Relaxed structures from a DFT study of an O vacancy near the interface of amorphous HfO2 on amorphous InGaZn4O7

They can include metastable forms and reference structures, such as a clean host or a free molecule. Learned potentials proposed many of the starting structures, and made any amorphous part.

A reaction's end (Ga11H2Hf40In11O156Zn44, charge +2), relaxed in r2SCAN:
264
Lattice="11 0 0 0 11 0 0 0 26.5684" pbc="T T T"
O 4.362 8.58 0.139
O 10.906 7.112 0.553
O 2.923 6.456 0.652
In 1.53 2.473 0.853
O 6.74 8.956 0.938
O 9.706 9.498 0.853
Zn 0.177 10.761 1.049
Zn 7.327 7.1 1.134
O 6.164 5.535 1.316
Zn 5.89 1.773 1.464
O 1.296 4.436 1.475
Zn 2.848 8.343 1.482
O 1.837 9.927 1.58
In 7.978 10.49 1.595
O 5.155 10.958 1.553
O 10.89 1.552 2.002
Zn 4.411 5.991 1.97
Zn 3.317 0.011 2.214
Zn 10.163 7.928 2.193
O 7.812 1.425 2.296
O 2.651 1.828 2.49
O 5.417 3.223 2.612
O 8.921 4.101 2.649
Zn 5.538 9.112 2.565
Zn 6.946 4.347 2.687
Ga 9.322 2.336 2.751
O 8.425 7.232 2.785
O 4.233 7.767 2.878
Zn 1.469 5.126 3.235
O 3.451 5.381 3.606
O 0.125 6.476 3.644
O 7.063 9.931 3.597
Zn 0.994 1.798 3.726
In 3.75 3.186 3.765
O 10.268 9.136 3.914
O 4.013 10.523 4.046
In 9.072 5.673 4.11
Zn 5.805 0.215 4.399
O 9.973 1.838 4.494
O 1.73 3.482 4.45
Zn 8.224 8.654 4.469
O 7.129 4.829 4.618
Ga 3.622 6.999 4.61
O 2.203 8.312 4.586
Zn 10.157 10.903 4.723
Ga 0.417 7.917 4.769
O 1.285 0.257 5.115
O 5.039 2.018 5.055
Ga 2.748 9.983 5.198
Zn 6.397 3.31 5.458
O 8.306 7.152 5.675
O 5.074 7.326 5.695
Zn 1.068 4.631 5.934
O 10.078 4.908 5.853
Zn 9.581 3.017 6.094
Zn 6.56 6.092 6.072
O 8.931 10.344 6.122
O 2.401 6.042 6.256
O 6.027 10.796 6.394
O 0.121 7.894 6.582
Ga 1.2 1.291 6.677
O 7.792 2.357 6.737
Zn 5.399 8.933 6.703
Zn 4.692 1.253 6.792
Ga 7.712 0.44 6.947
O 0.466 2.934 6.944
O 5.4 4.45 6.877
O 3.302 9.425 6.913
In 9.517 6.511 7.314
O 2.873 1.068 7.433
Zn 3.743 5.231 7.426
Zn 10.224 9.51 7.39
Zn 2.014 7.616 7.552
O 0.144 0.226 7.76
O 7.705 5.422 7.95
O 6.4 8.274 8.3
In 6.637 3.559 8.397
O 5.259 1.951 8.538
Ga 2.681 10.397 8.5
Zn 0.667 3.822 8.736
O 10.764 5.542 8.728
O 7.719 0.196 8.762
O 2.644 4.071 8.85
O 3.557 6.836 8.801
O 9.458 8.335 8.789
O 1.503 9.008 8.908
Zn 3.343 2.286 9.226
Zn 4.675 8.319 9.361
Ga 0.26 0.87 9.491
In 6.771 6.392 9.519
Zn 5.802 0.46 9.63
O 4.231 10.194 9.62
In 7.764 9.276 9.795
O 2.063 0.709 9.871
O 10.704 2.546 9.859
O 5.415 4.818 10.032
O 7.42 3 10.403
In 3.347 5.44 10.373
Ga 10.316 5.891 10.449
In 10.983 8.907 10.38
Zn 8.341 1.256 10.47
O 10.091 10.864 10.457
O 8.452 6.101 10.838
O 6.134 7.939 10.786
O 4.072 2.026 11.086
O 6.956 10.908 11.135
O 0.547 7.057 11.175
Zn 5.615 3.247 11.344
Zn 8.444 4.233 11.527
O 8.968 8.802 11.535
In 3.347 10.934 11.562
O 10.43 4.521 11.707
Zn 10.786 2.604 11.821
O 2.313 4.544 11.991
O 3.75 6.828 12.04
O 1.583 9.78 11.986
Zn 2.155 7.969 12.237
Zn 9.342 10.549 12.316
Zn 2.733 2.635 12.403
Ga 5.226 7.883 12.399
O 9.156 1.529 12.494
Zn 8.314 7.291 12.527
O 4.681 9.607 12.611
Zn 0.698 5.518 12.946
O 1.033 1.76 13.022
Zn 6.312 10.738 12.972
O 5.106 3.933 13.13
O 8.115 4.163 13.439
O 6.472 6.975 13.446
O 3.793 0.821 13.54
Zn 3.507 5.163 13.46
O 6.537 1.594 13.684
Zn 1 10.825 13.742
O 1.474 7.172 13.829
Ga 8.213 2.347 13.866
Zn 6.401 5.032 13.941
O 9.514 6.633 13.915
O 10.167 9.897 13.961
O 7.135 9.483 14.258
O 2.94 3.113 14.397
Zn 10.816 8.03 14.354
O 0.114 4.414 14.504
Hf 4.8 2.267 14.666
Zn 3.941 10.206 14.704
Hf 1.085 2.736 14.986
O 4.425 8.307 15.06
O 1.995 9.776 15.081
Hf 9.309 5.102 15.188
O 3.151 5.745 15.219
Hf 8.742 9.972 15.435
O 9.132 2.848 15.462
Hf 6.471 7.804 15.457
O 7.26 5.549 15.619
O 0.594 0.982 15.728
Hf 2.514 7.643 15.703
H 6.808 2.147 15.757
H 6.523 2.782 16.033
O 4.824 0.797 16.077
O 4.986 3.896 16.072
O 8.408 8.121 16.145
O 0.544 7.669 16.224
O 7.851 0.535 16.29
O 10.216 9.79 16.747
O 1.782 3.396 16.792
Hf 3.322 4.727 16.944
O 6.042 9.3 16.934
O 5.587 6.813 17.02
Hf 1.213 10.41 17.013
O 9.592 5.801 17.055
O 2.845 9.114 17.327
Hf 8.909 2.042 17.372
Hf 6.475 5.032 17.502
Hf 6.005 0.213 17.557
O 3.038 6.638 17.583
Hf 10.097 7.813 17.571
O 7.57 3.39 17.973
Hf 4.537 8.235 18.037
O 2.072 0.833 18.093
O 10.273 3.455 18.128
O 10.369 0.923 18.315
Hf 0.994 2.397 18.538
O 4.766 4.572 18.507
O 7.715 0.732 18.764
O 0.342 9.266 18.8
O 7.626 6.055 18.854
O 8.69 8.741 18.898
O 4.882 10.132 18.893
O 0.066 6.539 19.115
O 5.286 1.72 19.225
O 2.247 4.017 19.214
Hf 9.424 5.057 19.175
Hf 9.425 10.589 19.594
O 5.493 7.58 19.772
Hf 4.193 3.425 20.077
Hf 1.558 5.632 20.291
Hf 7.595 7.726 20.27
Hf 7.174 2.047 20.439
O 8.575 3.616 20.401
Hf 4.389 0.133 20.508
O 0.606 2.109 20.536
O 2.606 7.485 20.598
Hf 1.187 8.964 20.552
O 2.436 10.498 20.582
O 10.789 4.68 20.829
O 8.965 1.126 20.872
O 8.889 6.438 20.99
O 3.343 1.84 21.08
O 5.888 3.568 21.105
O 10.865 10.454 21.097
O 3.449 5.001 21.279
O 8.322 9.557 21.262
O 6.173 0.563 21.433
Hf 9.97 2.755 21.622
Hf 4.614 7.406 21.642
O 4.668 9.521 21.798
Hf 1.598 0.908 21.873
O 10.942 7.968 22.024
O 6.632 8.026 22.146
O 1.289 5.859 22.394
O 5.69 5.925 22.596
Hf 10.046 5.949 22.573
O 7.735 2.54 22.657
Hf 6.518 10.041 22.731
Hf 9.834 9.876 22.843
O 1.625 3.12 22.914
O 1.614 9.661 22.923
O 10.825 1.172 22.996
Hf 6.466 4.12 23.028
Hf 2.836 4.575 23.199
O 10.192 3.953 23.265
O 3.513 7.326 23.348
O 8.168 5.48 23.491
Hf 1.475 7.67 23.49
O 4.558 3.479 23.645
O 8.23 10.877 23.568
O 2.519 0.908 23.71
O 8.817 8.219 23.73
Hf 7.031 7.112 24.095
O 5.677 0.599 24.228
O 10.881 6.719 24.501
O 6.003 8.911 24.504
Hf 0.413 2.485 24.564
Hf 7.681 1.485 24.681
O 10.761 9.653 24.698
O 2.374 5.693 24.847
Hf 4.056 1.854 24.882
Hf 1.835 10.422 24.927
O 7.128 3.557 25.004
Zn 9.051 4.141 24.983
O 9.468 2.072 25.16
O 5.543 6.082 25.218
O 2.112 8.425 25.282
O 2.333 2.927 25.52
Hf 3.859 7.146 25.468
Hf 9.802 8.111 25.66
O 3.614 0.018 25.817
O 10.895 4.124 25.778
O 8.121 7.047 25.9
O 0.817 0.862 26.005
Hf 5.507 10.161 26.124
O 7.24 0.362 26.322
Zn 5.866 4.388 26.304
O 5.063 2.591 26.421
Hf 1.049 5.631 26.449
